Relaxed surfaces of SnNd2S4 (I-42d)

Miller indices refer to the conventional cell with roughly a = 8.7 Å, c = 8.7 Å. A slab's termination, or an adsorbate's site, needn't be the most stable one. Unless it was free, the lattice is the bulk crystal's, which may come from another functional.

A (100) slab (12 Nd, 24 S and 6 Sn atoms), relaxed in r2SCAN with the first 16 atoms held:
42
Lattice="8.6444 0 0 0 8.6495 0 0 0 28.4866" pbc="T T F"
Sn 4.322 4.325 12.082
Sn 0 6.487 12.082
S 7.121 3.824 12.719
S 5.846 6.988 12.719
Nd 6.483 1.081 13.241
S 0.637 0.501 13.606
S 3.685 1.662 13.606
Nd 1.159 3.244 14.243
Nd 3.164 7.568 14.243
S 3.685 4.825 14.881
S 0.637 5.986 14.881
Nd 6.483 5.406 15.246
S 7.121 2.663 15.767
S 5.846 8.149 15.767
Sn 0 0 16.404
Sn 4.322 2.162 16.404
Sn 3.821 1.85 7.815
S 3.216 8.06 8.349
S 1.508 2.764 8.38
Nd 2.192 5.462 9.165
S 4.933 4.828 9.326
S 8.106 5.985 9.327
Nd 5.625 7.507 9.941
Nd 7.396 3.319 9.967
S 4.867 1.67 10.338
S 7.909 0.587 10.587
Nd 2.074 1.059 10.853
S 1.556 3.815 11.489
S 2.74 7.002 11.494
S 1.556 2.672 16.998
S 2.74 8.135 16.992
Nd 2.074 5.429 17.633
S 7.909 5.9 17.9
S 4.867 4.817 18.148
Nd 7.396 3.168 18.519
Nd 5.625 7.63 18.545
S 8.106 0.502 19.16
S 4.933 1.659 19.16
Nd 2.192 1.025 19.321
S 1.508 3.723 20.107
S 3.216 7.076 20.138
Sn 3.821 4.637 20.672

A (100) slab (12 Nd, 24 S and 6 Sn atoms), relaxed in r2SCAN with the first 14 atoms held:
42
Lattice="8.6444 0 0 0 8.6495 0 0 0 27.8494" pbc="T T F"
Sn 4.322 4.325 12.082
Sn 0 6.487 12.082
S 7.121 3.824 12.719
S 5.846 6.988 12.719
Nd 6.483 1.081 13.241
S 0.637 0.501 13.606
S 3.685 1.662 13.606
Nd 1.159 3.244 14.243
Nd 3.164 7.568 14.243
S 3.685 4.825 14.881
S 0.637 5.986 14.881
Nd 6.483 5.406 15.246
S 7.121 2.663 15.767
S 5.846 8.149 15.767
Sn 3.97 2.264 7.869
Sn 0.353 8.548 7.869
S 1.485 2.758 8.262
S 2.838 8.054 8.262
S 4.904 4.744 8.813
S 8.062 6.068 8.813
Nd 2.161 5.406 9.157
Nd 7.452 3.421 9.97
Nd 5.515 7.391 9.97
S 8.042 0.609 10.224
S 4.924 1.553 10.224
Nd 2.161 1.081 11.086
S 1.431 3.845 11.396
S 2.891 6.967 11.396
Sn 4.271 2.476 16.74
Sn 0.052 8.336 16.74
S 1.604 2.843 17.082
S 2.718 7.969 17.082
S 4.948 4.868 17.837
S 8.018 5.943 17.837
Nd 7.493 3.179 18.59
Nd 2.161 5.406 18.629
Nd 5.474 7.633 18.59
S 8.058 0.425 19.162
S 4.909 1.737 19.162
Nd 2.161 1.081 19.454
S 1.017 3.53 20.336
S 3.305 7.282 20.336

A (112) slab (12 Nd, 24 S and 6 Sn atoms), relaxed in r2SCAN with the first 18 atoms held:
42
Lattice="7.4877 0 0 0 12.225 0 0 0 25.8144" pbc="T T F"
S 4.764 1.528 10.994
S 1.021 7.64 10.994
S 3.451 9.796 11.29
S 7.194 11.598 11.29
S 2.044 4.585 11.718
S 5.788 4.584 11.718
Nd 0.04 2.347 12.237
Nd 3.784 6.821 12.237
S 2.201 0.627 13.055
S 5.945 8.542 13.055
Nd 1.197 9.878 13.056
Nd 4.941 11.516 13.056
Sn 3.738 3.056 13.529
Sn 7.482 6.112 13.529
S 6.01 1.528 14.524
S 2.267 7.641 14.524
S 0.953 3.683 14.821
S 4.697 5.486 14.821
S 5.481 3.297 7.773
S 1.737 5.872 7.773
S 0.795 10.536 8.15
S 4.539 10.858 8.15
Nd 6.276 0.854 8.786
Nd 2.532 8.315 8.786
Nd 3.36 4.075 9.275
Nd 7.103 5.093 9.275
S 0.919 2.491 9.494
S 4.663 6.677 9.494
Sn 6.396 9.542 9.687
Sn 2.652 11.851 9.687
S 3.317 10.648 15.402
S 7.061 10.746 15.402
Nd 1.54 0.883 15.755
Nd 5.283 8.285 15.755
Nd 6.232 3.822 16.507
Nd 2.489 5.347 16.507
Sn 5.501 0.282 16.924
S 3.626 2.714 16.916
S 7.37 6.454 16.916
Sn 1.757 8.887 16.924
S 7.407 1.696 17.883
S 3.663 7.473 17.883

A (110) slab (16 Nd, 32 S and 8 Sn atoms), relaxed in r2SCAN with the first 18 atoms held:
56
Lattice="7.4877 0 0 -2.5037 14.1218 0 0 0 27.745" pbc="T T F"
S 2.717 2.536 12.345
S 3.963 6.066 12.344
S 5.209 9.597 12.345
S -1.032 13.127 12.344
Nd -0.046 1.292 13.164
S 6.527 4.005 13.246
Nd 2.446 8.353 13.164
S 1.531 11.065 13.246
Sn 3.744 0 13.872
Sn -1.252 7.061 13.872
S 1.533 5.769 14.499
S 4.025 12.83 14.499
Nd 3.787 4.004 14.581
Nd -1.209 11.065 14.581
S 1.694 1.812 15.4
S 5.438 1.812 15.401
S 0.442 8.873 15.401
S 4.186 8.873 15.4
Sn 1.845 3.477 7.798
S 3.89 2.021 8.181
S -1.001 9.158 8.288
Nd 6.093 0.425 8.784
Nd 1.049 7.544 8.93
S 1.774 12.495 9.139
S -1.944 12.72 9.144
S 2.89 5.4 9.213
S -0.835 5.479 9.292
S 0.482 2.351 9.769
Sn -0.179 10.914 10.146
Nd 2.592 0.468 10.212
Nd 5.078 7.719 10.226
S 2.761 9.257 10.151
Sn 4.94 3.966 10.617
S 5.383 0.477 11.438
Nd 3.629 11.785 11.397
Nd 1.178 4.789 11.591
S 0.259 7.5 11.593
Nd 2.526 10.984 16.192
S 0.3 12.864 16.157
Nd 0.113 4.038 16.289
S 5.241 5.678 16.281
Sn 4.67 13.93 17
Nd 3.639 1.24 17.502
S 5.271 11.14 17.516
Sn 2.251 7.394 17.645
Nd -1.385 8.404 17.56
S 2.622 3.835 18.029
S 2.605 13.087 18.403
S 6.358 2.61 18.601
S 0.077 6.089 18.609
S 1.122 9.626 18.587
Nd 0.029 12.071 18.831
Nd 5.015 5.083 18.946
S 4.175 7.596 19.473
S 1.883 0.518 19.6
Sn 1.033 2.897 19.981

A (211) slab (12 Nd, 24 S and 6 Sn atoms), relaxed in r2SCAN with the first 18 atoms held:
42
Lattice="7.4877 0 0 0.0059 12.2286 0 0 0 26.0619" pbc="T T F"
S 4.031 2.331 11.04
S 0.291 8.445 11.04
S 1.537 4.486 11.243
S 5.215 6.208 11.289
S 2.946 11.421 11.81
S 6.69 11.421 11.81
Sn 1.246 1.525 12.228
Nd 5.039 9.113 12.196
S 2.785 7.543 13.008
S 6.461 3.151 13.055
Nd 3.698 4.637 13.142
Sn 7.488 6.111 13.11
Nd 4.944 0.761 13.488
Nd 1.295 9.932 13.615
S 2.783 2.329 14.569
S 6.529 8.444 14.569
S 0.22 0.093 14.819
S 4.035 10.599 14.772
S 3.06 0.235 8.026
S 4.299 4.981 8.325
S 0.537 5.33 8.319
Sn 6.057 6.892 8.62
Sn 5.044 11.238 8.727
Nd 2.469 2.968 8.9
S 3.632 9.203 9.338
S 0.178 1.462 9.383
Nd 1.23 10.981 9.787
Nd 2.434 6.809 10.092
Nd 6.312 3.743 10.212
S 5.435 5.331 15.159
S 1.681 5.38 15.691
Nd 7.474 3.09 15.97
Sn 3.434 8.198 16.155
S 5.197 1.307 16.594
Nd 6.229 10.714 16.568
Sn 2.597 0.404 16.751
Nd 6.985 6.863 16.949
S 1.197 9.312 16.918
Nd 3.877 3.819 17.019
S 1.733 2.365 18.054
S 5.111 8.713 18.065
S 6.263 4.507 18.208
